Relaxed structures from a DFT study of interstitial F at the coincidence interface of tetragonal MoSi2(110) with N-terminated TiN(111)

They can include metastable forms and reference structures, such as a clean host or a free molecule. Learned potentials proposed many of the starting structures, and made any amorphous part.

A periodic cell (FMo26N36Si52Ti27), relaxed in r2SCAN with the first 30 atoms held:
142
Lattice="9.0347 0 0 4.4959 7.8367 0 1.022 0.5919 23.6454" pbc="T T T"
Ti 1.481 0.875 19.153
Ti 4.508 0.895 19.246
Ti 7.517 0.874 19.198
Ti 2.994 3.488 19.2
Ti 5.972 3.499 19.177
Ti 9.009 3.476 19.153
Ti 4.486 6.066 19.177
Ti 10.533 6.091 19.246
Ti 7.482 6.087 19.255
N 4.514 2.606 20.216
N 9.011 5.101 20.225
N 6.029 5.245 20.211
N 12.02 5.245 20.216
N 7.388 7.903 20.225
N 10.524 2.616 20.314
N 10.594 7.89 20.313
N 7.52 2.629 20.369
N 13.536 7.84 20.369
Mo 9.047 1.76 21.849
Si 6.799 3.035 22.034
Si 11.227 3.023 22.005
Si 9.047 4.551 21.963
Si 13.53 7.013 22.034
Si 6.929 8.209 21.963
Si 11.17 8.223 22.036
Mo 4.515 1.828 22.251
Mo 6.718 5.645 22.257
Mo 11.346 5.633 22.251
Si 4.536 4.381 22.397
Si 8.975 6.952 22.472
Si 6.913 0.517 0.711
Si 9.101 1.786 0.655
Mo 6.879 3.098 0.745
Mo 4.596 7.04 0.745
Si 2.357 0.529 0.767
Si 4.62 1.797 0.77
Mo 2.341 3.102 0.818
Si 4.634 4.43 0.821
Si 9.151 4.397 0.767
Si 11.377 5.729 0.771
Mo 9.145 7.043 0.816
Si 6.839 5.707 0.859
Mo 3.497 1.142 3.04
Mo 8.014 1.147 3.019
Si 5.773 2.458 3.013
Si 10.269 2.454 3.032
Si 3.459 3.742 3.035
Si 7.993 3.74 3.022
Mo 5.738 5.063 3.043
Mo 10.255 5.069 3.041
Si 8.019 6.383 3.041
Si 12.53 6.387 3.012
Si 5.713 7.676 3.018
Si 10.253 7.677 3.043
Si 2.376 0.494 5.283
Si 6.913 0.501 5.285
Si 4.612 1.789 5.291
Si 9.126 1.784 5.302
Mo 2.355 3.095 5.29
Mo 6.884 3.089 5.296
Si 4.623 4.406 5.295
Si 9.144 4.406 5.294
Si 6.858 5.7 5.287
Si 11.377 5.702 5.29
Mo 4.604 7.024 5.297
Mo 9.13 7.018 5.285
Mo 3.485 1.141 7.528
Mo 5.746 5.039 7.526
Mo 10.263 5.036 7.541
Si 8.002 6.359 7.514
Si 10.252 7.677 7.507
Mo 8.024 1.142 7.624
Si 5.77 2.442 7.577
Si 10.271 2.439 7.587
Si 3.466 3.728 7.559
Si 7.998 3.741 7.597
Si 12.533 6.346 7.56
Si 5.745 7.659 7.576
Si 4.562 1.77 9.741
Si 4.629 4.38 9.743
Si 6.902 5.681 9.749
Mo 9.153 7.025 9.651
Mo 2.382 3.115 9.823
Si 9.124 4.526 9.848
Si 11.376 5.656 9.81
Mo 4.669 6.901 9.775
Si 11.423 8.065 9.795
Si 2.463 0.372 9.852
Si 9.206 1.79 9.917
Mo 6.837 3.144 9.855
F 6.919 1.167 11.17
Mo 1.392 0.935 11.995
Mo 9.058 3.376 12.009
Si 3.073 3.524 12.142
Si 4.517 6.162 12.137
Si 9.089 7.028 12.111
Si 6.059 3.598 12.189
N 4.554 2.844 12.965
N 5.869 5.203 13.02
N 12.215 5.165 12.96
N 10.755 2.734 13.1
N 7.357 2.773 13.124
N 9.028 5.373 13.065
N 13.518 7.672 13.119
N 7.622 7.809 13.056
N 10.365 7.762 13.221
Ti 9.014 1.763 14.118
Ti 5.997 1.657 14.237
Ti 3.045 1.689 14.306
Ti 7.602 4.447 14.306
Ti 10.476 4.428 14.282
Ti 6.093 7.021 14.279
Ti 11.935 7.023 14.251
Ti 4.507 4.384 14.475
Ti 8.974 6.955 14.522
N 7.517 0.889 15.435
N 1.493 0.892 15.463
N 4.514 0.913 15.544
N 3.003 3.502 15.521
N 6.008 3.503 15.524
N 9.025 3.492 15.472
N 4.494 6.113 15.525
N 10.542 6.094 15.546
N 7.476 6.1 15.58
Ti 7.498 2.614 16.675
Ti 10.537 2.633 16.661
Ti 6.028 5.259 16.732
Ti 10.492 7.846 16.749
Ti 13.505 7.843 16.675
Ti 4.506 2.623 16.753
Ti 12.018 5.235 16.752
Ti 9.018 5.253 16.761
Ti 7.517 7.845 16.755
N 6.033 1.75 17.948
N 9.008 1.744 17.928
N 2.986 1.757 17.939
N 7.515 4.343 17.934
N 10.518 4.348 17.942
N 5.982 6.994 17.935
N 12.029 6.995 17.945
N 4.495 4.362 17.966
N 9.01 6.975 18.005

A periodic cell (FMo26N36Si52Ti27), relaxed in r2SCAN with the first 30 atoms held:
142
Lattice="9.0347 0 0 4.4959 7.8367 0 1.022 0.5919 23.6454" pbc="T T T"
Ti 1.481 0.875 19.153
Ti 4.508 0.895 19.246
Ti 7.517 0.874 19.198
Ti 2.994 3.488 19.2
Ti 5.972 3.499 19.177
Ti 9.009 3.476 19.153
Ti 4.486 6.066 19.177
Ti 10.533 6.091 19.246
Ti 7.482 6.087 19.255
N 4.514 2.606 20.216
N 9.011 5.101 20.225
N 6.029 5.245 20.211
N 12.02 5.245 20.216
N 7.388 7.903 20.225
N 10.524 2.616 20.314
N 10.594 7.89 20.313
N 7.52 2.629 20.369
N 13.536 7.84 20.369
Mo 9.047 1.76 21.849
Si 6.799 3.035 22.034
Si 11.227 3.023 22.005
Si 9.047 4.551 21.963
Si 13.53 7.013 22.034
Si 6.929 8.209 21.963
Si 11.17 8.223 22.036
Mo 4.515 1.828 22.251
Mo 6.718 5.645 22.257
Mo 11.346 5.633 22.251
Si 4.536 4.381 22.397
Si 8.975 6.952 22.472
Si 6.922 0.519 0.71
Si 9.11 1.787 0.656
Mo 6.888 3.099 0.744
Mo 4.605 7.043 0.747
Si 2.367 0.531 0.768
Si 4.629 1.799 0.768
Mo 2.351 3.106 0.821
Si 4.644 4.433 0.82
Si 9.16 4.399 0.766
Si 11.386 5.732 0.768
Mo 9.153 7.044 0.817
Si 6.849 5.709 0.861
Mo 3.514 1.147 3.044
Mo 8.029 1.152 3.02
Si 5.788 2.463 3.011
Si 10.287 2.459 3.031
Si 3.477 3.748 3.035
Si 8.008 3.746 3.017
Mo 5.757 5.069 3.044
Mo 10.272 5.074 3.044
Si 8.037 6.39 3.048
Si 12.547 6.393 3.009
Si 5.732 7.682 3.018
Si 10.267 7.682 3.045
Si 2.407 0.506 5.297
Si 6.926 0.506 5.289
Si 4.633 1.793 5.291
Si 9.149 1.794 5.286
Mo 2.383 3.099 5.296
Mo 6.903 3.106 5.292
Si 4.65 4.417 5.295
Si 9.168 4.418 5.291
Si 6.888 5.715 5.291
Si 11.395 5.71 5.282
Mo 4.632 7.029 5.289
Mo 9.152 7.032 5.302
Si 5.804 2.458 7.542
Mo 10.288 5.048 7.539
Mo 5.779 5.069 7.534
Si 12.558 6.375 7.519
Si 5.767 7.671 7.544
Mo 3.528 1.15 7.584
Mo 8.053 1.153 7.563
Si 10.285 2.446 7.588
Si 3.493 3.743 7.554
Si 8.025 3.759 7.572
Si 8.059 6.376 7.571
Si 10.278 7.673 7.588
Si 4.639 4.437 9.725
Si 11.445 5.707 9.713
Si 2.378 0.392 9.771
Si 6.976 0.487 9.787
Si 4.645 1.927 9.818
Mo 2.375 3.131 9.79
Mo 6.847 3.162 9.8
Si 9.13 4.517 9.813
Si 6.923 5.734 9.813
Mo 4.659 6.956 9.762
Mo 9.257 7.02 9.784
Si 9.089 1.762 9.941
F 4.576 0.938 11.199
Mo 1.415 0.909 12.014
Mo 8.952 3.324 11.975
Si 2.951 3.53 12.102
Si 5.982 3.535 12.145
Si 4.495 6.222 12.096
Si 10.299 6.252 12.135
N 11.939 5.327 12.727
N 4.429 2.931 12.967
N 5.75 5.19 12.977
N 7.269 2.715 13.105
N 10.682 2.755 13.104
N 9.158 5.253 13.067
N 13.487 7.689 13.132
N 10.491 7.67 13.18
N 7.431 7.884 13.151
Ti 8.981 1.756 14.119
Ti 6 1.602 14.231
Ti 7.623 4.414 14.244
Ti 8.808 7.047 14.224
Ti 2.996 1.732 14.313
Ti 6.018 6.993 14.315
Ti 10.479 4.383 14.449
Ti 11.991 7.024 14.375
Ti 4.531 4.352 14.5
N 1.46 0.898 15.473
N 4.497 0.872 15.489
N 7.507 0.895 15.46
N 2.998 3.491 15.542
N 5.983 3.501 15.503
N 8.994 3.477 15.478
N 4.488 6.101 15.543
N 7.496 6.096 15.519
N 10.514 6.096 15.554
Ti 7.482 2.617 16.669
Ti 10.507 2.641 16.691
Ti 6.016 5.271 16.731
Ti 9.002 5.271 16.731
Ti 7.527 7.838 16.726
Ti 10.468 7.818 16.727
Ti 13.48 7.844 16.707
Ti 4.471 2.609 16.752
Ti 12.056 5.214 16.786
N 2.981 1.746 17.937
N 6.019 1.739 17.94
N 8.997 1.747 17.936
N 7.514 4.35 17.924
N 10.504 4.354 17.942
N 5.986 6.988 17.931
N 4.506 4.351 17.976
N 8.997 6.979 17.992
N 12.012 6.995 17.954

A periodic cell (Mo26N36Si52Ti27), relaxed in r2SCAN with the first 30 atoms held:
141
Lattice="9.0347 0 0 4.4959 7.8367 0 1.022 0.5919 23.6454" pbc="T T T"
Ti 1.481 0.875 19.153
Ti 4.508 0.895 19.246
Ti 7.517 0.874 19.198
Ti 2.994 3.488 19.2
Ti 5.972 3.499 19.177
Ti 9.009 3.476 19.153
Ti 4.486 6.066 19.177
Ti 10.533 6.091 19.246
Ti 7.482 6.087 19.255
N 4.514 2.606 20.216
N 9.011 5.101 20.225
N 6.029 5.245 20.211
N 12.02 5.245 20.216
N 7.388 7.903 20.225
N 10.524 2.616 20.314
N 10.594 7.89 20.313
N 7.52 2.629 20.369
N 13.536 7.84 20.369
Mo 9.047 1.76 21.849
Si 6.799 3.035 22.034
Si 11.227 3.023 22.005
Si 9.047 4.551 21.963
Si 13.53 7.013 22.034
Si 6.929 8.209 21.963
Si 11.17 8.223 22.036
Mo 4.515 1.828 22.251
Mo 6.718 5.645 22.257
Mo 11.346 5.633 22.251
Si 4.536 4.381 22.397
Si 8.975 6.952 22.472
Si 6.917 0.521 0.717
Si 9.106 1.789 0.66
Mo 6.883 3.102 0.743
Mo 4.6 7.044 0.745
Si 2.36 0.532 0.771
Si 4.623 1.8 0.773
Mo 2.344 3.106 0.819
Si 4.637 4.434 0.823
Si 9.155 4.4 0.77
Si 11.381 5.733 0.773
Mo 9.148 7.046 0.816
Si 6.843 5.711 0.863
Mo 3.502 1.149 3.043
Mo 8.019 1.155 3.019
Si 5.777 2.465 3.018
Si 10.275 2.462 3.039
Si 7.998 3.748 3.026
Si 3.465 3.75 3.042
Mo 5.744 5.07 3.043
Mo 10.262 5.077 3.042
Si 8.025 6.391 3.049
Si 12.536 6.395 3.018
Si 5.72 7.684 3.027
Si 10.258 7.685 3.047
Si 2.384 0.508 5.303
Si 6.917 0.513 5.292
Si 4.619 1.798 5.298
Si 9.136 1.797 5.31
Mo 2.363 3.107 5.295
Mo 6.887 3.107 5.294
Si 4.628 4.419 5.305
Si 9.153 4.418 5.3
Si 6.863 5.715 5.292
Si 11.386 5.714 5.296
Mo 4.614 7.032 5.294
Mo 9.138 7.031 5.29
Mo 3.499 1.153 7.548
Mo 5.746 5.063 7.535
Mo 10.274 5.056 7.546
Si 8.013 6.372 7.518
Si 10.286 7.69 7.537
Mo 8.039 1.159 7.583
Si 5.765 2.464 7.576
Si 10.275 2.451 7.613
Si 3.469 3.741 7.58
Si 8.008 3.758 7.584
Si 12.54 6.376 7.57
Si 5.745 7.677 7.595
Mo 9.181 7.029 9.66
Si 6.896 0.497 9.837
Si 4.632 1.759 9.825
Mo 2.391 3.115 9.84
Mo 6.839 3.161 9.812
Si 4.623 4.404 9.759
Si 9.119 4.517 9.82
Si 6.903 5.734 9.758
Si 11.39 5.719 9.803
Mo 4.64 6.957 9.812
Si 2.494 0.412 9.863
Si 9.053 1.737 10.005
Mo 1.434 0.902 12.048
Mo 9.004 3.363 12.005
Si 9.467 6.814 12.009
Si 3.056 3.526 12.144
Si 6.044 3.494 12.142
Si 4.535 6.131 12.146
N 4.527 2.817 12.978
N 5.872 5.149 13.01
N 12.217 5.157 12.973
N 9.095 5.34 13.03
N 7.342 2.701 13.118
N 10.724 2.741 13.091
N 13.522 7.655 13.125
N 7.506 7.856 13.136
N 10.427 7.747 13.171
Ti 9 1.746 14.115
Ti 6.004 1.653 14.241
Ti 7.604 4.427 14.248
Ti 3.023 1.712 14.316
Ti 10.501 4.426 14.337
Ti 6.06 6.99 14.32
Ti 11.954 6.999 14.276
Ti 8.867 7.022 14.39
Ti 4.51 4.367 14.468
N 7.515 0.879 15.441
N 1.478 0.891 15.477
N 4.505 0.898 15.529
N 2.999 3.498 15.53
N 6.01 3.493 15.52
N 9.015 3.487 15.46
N 4.489 6.102 15.533
N 10.515 6.106 15.534
N 7.487 6.086 15.561
Ti 4.487 2.614 16.749
Ti 7.503 2.609 16.67
Ti 10.522 2.642 16.674
Ti 6.026 5.25 16.723
Ti 9.014 5.257 16.735
Ti 10.488 7.826 16.735
Ti 13.487 7.837 16.691
Ti 12.042 5.224 16.764
Ti 7.52 7.843 16.753
N 6.027 1.744 17.939
N 9.005 1.742 17.932
N 2.984 1.753 17.942
N 7.519 4.344 17.926
N 10.51 4.352 17.936
N 5.984 6.985 17.933
N 12.019 6.994 17.948
N 4.501 4.356 17.968
N 9.004 6.975 17.994

A periodic cell (FMo26N36Si52Ti27), relaxed in r2SCAN with the first 30 atoms held:
142
Lattice="9.0347 0 0 4.4959 7.8367 0 1.022 0.5919 23.6454" pbc="T T T"
Ti 1.481 0.875 19.153
Ti 4.508 0.895 19.246
Ti 7.517 0.874 19.198
Ti 2.994 3.488 19.2
Ti 5.972 3.499 19.177
Ti 9.009 3.476 19.153
Ti 4.486 6.066 19.177
Ti 10.533 6.091 19.246
Ti 7.482 6.087 19.255
N 4.514 2.606 20.216
N 9.011 5.101 20.225
N 6.029 5.245 20.211
N 12.02 5.245 20.216
N 7.388 7.903 20.225
N 10.524 2.616 20.314
N 10.594 7.89 20.313
N 7.52 2.629 20.369
N 13.536 7.84 20.369
Mo 9.047 1.76 21.849
Si 6.799 3.035 22.034
Si 11.227 3.023 22.005
Si 9.047 4.551 21.963
Si 13.53 7.013 22.034
Si 6.929 8.209 21.963
Si 11.17 8.223 22.036
Mo 4.515 1.828 22.251
Mo 6.718 5.645 22.257
Mo 11.346 5.633 22.251
Si 4.536 4.381 22.397
Si 8.975 6.952 22.472
Si 6.917 0.512 0.706
Si 9.106 1.781 0.652
Mo 6.883 3.093 0.732
Mo 4.6 7.036 0.734
Si 2.359 0.524 0.762
Si 4.625 1.793 0.765
Mo 2.343 3.098 0.81
Si 4.637 4.425 0.817
Si 9.154 4.392 0.761
Si 11.382 5.726 0.766
Mo 9.149 7.039 0.808
Si 6.843 5.703 0.856
Mo 3.502 1.133 3.026
Mo 8.02 1.14 3.002
Si 5.777 2.45 3.003
Si 10.274 2.446 3.024
Si 3.465 3.735 3.028
Si 7.999 3.733 3.01
Mo 5.743 5.054 3.027
Mo 10.261 5.062 3.027
Si 8.023 6.375 3.033
Si 12.535 6.379 3.004
Si 5.72 7.668 3.013
Si 10.26 7.67 3.032
Si 2.383 0.487 5.282
Si 6.918 0.489 5.273
Si 4.616 1.776 5.274
Si 9.137 1.776 5.29
Mo 2.364 3.082 5.268
Mo 6.886 3.084 5.269
Si 4.624 4.396 5.286
Si 9.151 4.393 5.28
Si 6.861 5.69 5.271
Si 11.386 5.691 5.277
Mo 4.614 7.01 5.271
Mo 9.137 7.01 5.263
Mo 3.494 1.127 7.516
Si 5.785 2.444 7.526
Mo 5.742 5.032 7.509
Mo 10.275 5.016 7.501
Si 8.002 6.34 7.476
Si 10.282 7.652 7.502
Mo 8.039 1.128 7.557
Si 10.277 2.42 7.601
Si 3.461 3.716 7.56
Si 8.014 3.732 7.575
Si 12.54 6.341 7.551
Si 5.741 7.648 7.565
Mo 9.17 6.964 9.583
Si 4.661 1.751 9.738
Si 4.615 4.37 9.74
Si 6.913 5.69 9.726
Si 2.471 0.367 9.822
Si 6.889 0.443 9.777
Mo 2.37 3.119 9.826
Mo 6.858 3.144 9.795
Si 9.139 4.502 9.808
Si 11.367 5.703 9.785
Mo 4.651 6.922 9.791
Si 9.045 1.724 9.991
F 4.706 1.409 11.515
Mo 1.41 0.948 12.002
Mo 8.994 3.435 12.041
Si 9.123 7.573 11.951
Si 3.031 3.595 12.164
Si 6.057 3.586 12.175
Si 4.516 6.179 12.15
N 5.872 5.214 13.027
N 12.191 5.219 12.988
N 7.63 7.849 13.037
N 7.337 2.733 13.126
N 10.72 2.76 13.095
N 4.51 2.968 13.09
N 13.513 7.692 13.126
N 9.026 5.182 13.177
N 10.398 7.798 13.194
Ti 9.006 1.743 14.111
Ti 6.116 7.036 14.246
Ti 11.908 7.041 14.231
Ti 3.045 1.735 14.334
Ti 5.993 1.716 14.312
Ti 7.546 4.411 14.354
Ti 10.498 4.409 14.353
Ti 8.965 6.84 14.358
Ti 4.496 4.414 14.501
N 7.516 0.891 15.447
N 1.492 0.894 15.461
N 4.506 0.892 15.535
N 3 3.508 15.549
N 9.017 3.473 15.489
N 4.497 6.142 15.541
N 10.524 6.108 15.532
N 6.001 3.506 15.551
N 7.486 6.109 15.566
Ti 7.492 2.6 16.704
Ti 10.54 2.616 16.686
Ti 6.032 5.257 16.737
Ti 7.528 7.842 16.731
Ti 10.484 7.837 16.733
Ti 13.504 7.858 16.675
Ti 4.499 2.656 16.767
Ti 12.013 5.237 16.769
Ti 9.02 5.262 16.762
N 2.987 1.746 17.939
N 9.008 1.743 17.938
N 7.515 4.35 17.94
N 10.517 4.352 17.947
N 5.989 6.999 17.928
N 12.022 6.999 17.945
N 6.027 1.742 17.95
N 4.496 4.371 17.976
N 9.008 6.975 17.996

A periodic cell (FMo26N36Si52Ti27), relaxed in r2SCAN with the first 30 atoms held:
142
Lattice="9.0347 0 0 4.4959 7.8367 0 1.022 0.5919 23.6454" pbc="T T T"
Ti 1.481 0.875 19.153
Ti 4.508 0.895 19.246
Ti 7.517 0.874 19.198
Ti 2.994 3.488 19.2
Ti 5.972 3.499 19.177
Ti 9.009 3.476 19.153
Ti 4.486 6.066 19.177
Ti 10.533 6.091 19.246
Ti 7.482 6.087 19.255
N 4.514 2.606 20.216
N 9.011 5.101 20.225
N 6.029 5.245 20.211
N 12.02 5.245 20.216
N 7.388 7.903 20.225
N 10.524 2.616 20.314
N 10.594 7.89 20.313
N 7.52 2.629 20.369
N 13.536 7.84 20.369
Mo 9.047 1.76 21.849
Si 6.799 3.035 22.034
Si 11.227 3.023 22.005
Si 9.047 4.551 21.963
Si 13.53 7.013 22.034
Si 6.929 8.209 21.963
Si 11.17 8.223 22.036
Mo 4.515 1.828 22.251
Mo 6.718 5.645 22.257
Mo 11.346 5.633 22.251
Si 4.536 4.381 22.397
Si 8.975 6.952 22.472
Si 6.917 0.534 0.71
Si 9.107 1.802 0.657
Mo 6.884 3.115 0.737
Mo 4.601 7.057 0.736
Si 2.36 0.545 0.767
Si 4.626 1.813 0.769
Mo 2.345 3.119 0.815
Si 4.637 4.446 0.821
Si 9.155 4.413 0.768
Si 11.383 5.746 0.768
Mo 9.149 7.059 0.808
Si 6.844 5.725 0.861
Mo 3.505 1.173 3.031
Mo 8.022 1.179 3.006
Si 5.779 2.49 3.011
Si 10.278 2.487 3.033
Si 3.469 3.776 3.037
Si 8.002 3.774 3.02
Mo 5.746 5.094 3.035
Mo 10.264 5.102 3.032
Si 8.026 6.415 3.043
Si 12.538 6.418 3.01
Si 5.723 7.707 3.019
Si 10.261 7.709 3.037
Si 2.385 0.542 5.293
Si 6.92 0.546 5.276
Si 4.622 1.837 5.282
Si 9.141 1.834 5.294
Mo 2.368 3.144 5.278
Mo 6.89 3.144 5.277
Si 4.634 4.456 5.311
Si 9.155 4.454 5.297
Si 6.868 5.749 5.287
Si 11.391 5.75 5.284
Mo 4.619 7.065 5.277
Mo 9.14 7.067 5.274
Mo 3.497 1.208 7.526
Mo 8.043 1.201 7.541
Mo 5.75 5.107 7.533
Mo 10.279 5.099 7.526
Si 8.016 6.422 7.518
Si 10.295 7.743 7.51
Si 5.777 2.509 7.553
Si 10.274 2.496 7.594
Si 3.474 3.792 7.574
Si 8.012 3.802 7.582
Si 12.539 6.418 7.562
Si 5.736 7.713 7.571
Mo 9.2 7.138 9.615
Si 2.446 0.474 9.768
Si 6.908 0.543 9.797
Si 4.64 1.857 9.778
Mo 2.389 3.164 9.827
Mo 6.845 3.166 9.789
Si 4.637 4.474 9.769
Si 9.151 4.595 9.814
Si 11.37 5.793 9.812
Mo 4.612 7.021 9.792
Si 6.956 5.795 9.878
Si 9.058 1.798 9.972
F 7.206 5.933 11.493
Mo 1.373 0.907 11.996
Mo 8.992 3.432 12.048
Si 9.123 7.613 11.977
Si 3.034 3.51 12.147
Si 4.467 6.111 12.147
Si 6.015 3.476 12.15
N 4.506 2.793 12.982
N 12.172 5.136 12.991
N 7.651 7.912 13.041
N 7.339 2.698 13.119
N 10.711 2.714 13.086
N 5.781 5.104 13.094
N 13.492 7.64 13.112
N 9.037 5.166 13.182
N 10.39 7.826 13.175
Ti 9.002 1.72 14.097
Ti 6.088 7.013 14.241
Ti 11.927 7.007 14.248
Ti 5.998 1.682 14.299
Ti 7.527 4.387 14.33
Ti 10.502 4.382 14.341
Ti 3.049 1.689 14.354
Ti 8.976 6.8 14.357
Ti 4.489 4.352 14.487
N 7.514 0.865 15.446
N 1.484 0.866 15.459
N 4.506 0.865 15.539
N 9.011 3.449 15.484
N 2.985 3.474 15.548
N 5.996 3.474 15.547
N 4.486 6.095 15.528
N 10.521 6.086 15.529
N 7.478 6.088 15.553
Ti 7.488 2.581 16.698
Ti 10.533 2.587 16.683
Ti 6.025 5.234 16.726
Ti 7.519 7.82 16.731
Ti 10.475 7.819 16.734
Ti 13.505 7.834 16.671
Ti 4.495 2.634 16.775
Ti 9.017 5.243 16.753
Ti 12.001 5.211 16.758
N 2.983 1.732 17.939
N 9.004 1.728 17.936
N 7.51 4.339 17.935
N 10.513 4.339 17.945
N 5.986 6.984 17.925
N 12.02 6.985 17.941
N 6.026 1.729 17.951
N 4.494 4.363 17.973
N 9.005 6.961 17.993

A periodic cell (Mo26N36Si52Ti27), relaxed in r2SCAN with the first 30 atoms held:
141
Lattice="9.0347 0 0 4.4959 7.8367 0 1.022 0.5919 23.6454" pbc="T T T"
Ti 1.481 0.875 19.153
Ti 4.508 0.895 19.246
Ti 7.517 0.874 19.198
Ti 2.994 3.488 19.2
Ti 5.972 3.499 19.177
Ti 9.009 3.476 19.153
Ti 4.486 6.066 19.177
Ti 10.533 6.091 19.246
Ti 7.482 6.087 19.255
N 4.514 2.606 20.216
N 9.011 5.101 20.225
N 6.029 5.245 20.211
N 12.02 5.245 20.216
N 7.388 7.903 20.225
N 10.524 2.616 20.314
N 10.594 7.89 20.313
N 7.52 2.629 20.369
N 13.536 7.84 20.369
Mo 9.047 1.76 21.849
Si 6.799 3.035 22.034
Si 11.227 3.023 22.005
Si 9.047 4.551 21.963
Si 13.53 7.013 22.034
Si 6.929 8.209 21.963
Si 11.17 8.223 22.036
Mo 4.515 1.828 22.251
Mo 6.718 5.645 22.257
Mo 11.346 5.633 22.251
Si 4.536 4.381 22.397
Si 8.975 6.952 22.472
Si 6.911 0.529 0.717
Si 9.101 1.797 0.66
Mo 6.878 3.11 0.745
Mo 4.594 7.052 0.744
Si 2.355 0.54 0.77
Si 4.619 1.808 0.773
Mo 2.339 3.114 0.819
Si 4.632 4.442 0.823
Si 9.15 4.409 0.771
Si 11.376 5.741 0.773
Mo 9.143 7.054 0.816
Si 6.838 5.72 0.863
Mo 3.493 1.164 3.042
Mo 8.01 1.17 3.019
Si 5.768 2.481 3.018
Si 10.266 2.477 3.039
Si 3.455 3.766 3.041
Si 7.99 3.764 3.027
Mo 5.734 5.085 3.043
Mo 10.252 5.092 3.043
Si 8.015 6.406 3.049
Si 12.526 6.41 3.018
Si 5.71 7.699 3.026
Si 10.249 7.7 3.047
Si 2.369 0.531 5.3
Si 6.904 0.534 5.292
Si 4.605 1.822 5.295
Si 9.122 1.82 5.309
Mo 2.349 3.13 5.294
Mo 6.874 3.129 5.294
Si 4.614 4.441 5.305
Si 9.139 4.441 5.303
Si 6.85 5.736 5.292
Si 11.371 5.737 5.298
Mo 4.601 7.053 5.293
Mo 9.124 7.054 5.29
Mo 3.48 1.185 7.546
Mo 5.729 5.091 7.535
Mo 10.254 5.087 7.548
Si 7.993 6.406 7.518
Si 10.267 7.721 7.537
Mo 8.023 1.185 7.582
Si 5.753 2.494 7.57
Si 10.256 2.482 7.612
Si 3.45 3.773 7.58
Si 7.996 3.789 7.595
Si 12.519 6.401 7.575
Si 5.723 7.703 7.584
Mo 9.144 7.093 9.661
Si 2.437 0.452 9.818
Si 6.88 0.523 9.836
Si 4.61 1.824 9.802
Mo 2.37 3.149 9.839
Mo 6.821 3.189 9.812
Si 4.599 4.446 9.759
Si 6.887 5.761 9.758
Si 11.344 5.769 9.825
Mo 4.624 6.985 9.812
Si 9.112 4.586 9.866
Si 9.029 1.779 10.003
Mo 1.379 0.924 12.003
Mo 9.01 3.419 12.049
Si 9.099 7.462 12.006
Si 3.058 3.52 12.144
Si 6.053 3.508 12.146
Si 4.516 6.128 12.142
N 4.536 2.819 12.972
N 12.21 5.149 12.977
N 5.867 5.156 13.009
N 7.637 7.859 13.029
N 7.352 2.707 13.124
N 10.733 2.726 13.091
N 9.027 5.221 13.138
N 13.509 7.648 13.119
N 10.386 7.815 13.171
Ti 9.011 1.724 14.116
Ti 6.104 7.019 14.246
Ti 11.935 7.01 14.241
Ti 3.05 1.695 14.339
Ti 6.003 1.674 14.277
Ti 7.556 4.401 14.322
Ti 10.503 4.392 14.318
Ti 8.984 6.816 14.386
Ti 4.511 4.363 14.467
N 7.519 0.869 15.441
N 1.494 0.872 15.46
N 4.512 0.87 15.533
N 3.005 3.486 15.53
N 6.007 3.482 15.534
N 9.022 3.462 15.477
N 4.499 6.1 15.519
N 10.535 6.086 15.53
N 7.484 6.091 15.56
Ti 7.492 2.587 16.692
Ti 10.546 2.599 16.674
Ti 6.032 5.239 16.723
Ti 12.013 5.216 16.749
Ti 7.524 7.828 16.734
Ti 10.486 7.828 16.734
Ti 13.509 7.835 16.671
Ti 4.507 2.636 16.764
Ti 9.024 5.246 16.754
N 2.988 1.739 17.936
N 6.03 1.734 17.948
N 9.01 1.733 17.932
N 7.515 4.34 17.934
N 10.52 4.342 17.942
N 5.989 6.986 17.925
N 12.025 6.986 17.939
N 4.497 4.363 17.968
N 9.01 6.964 17.993
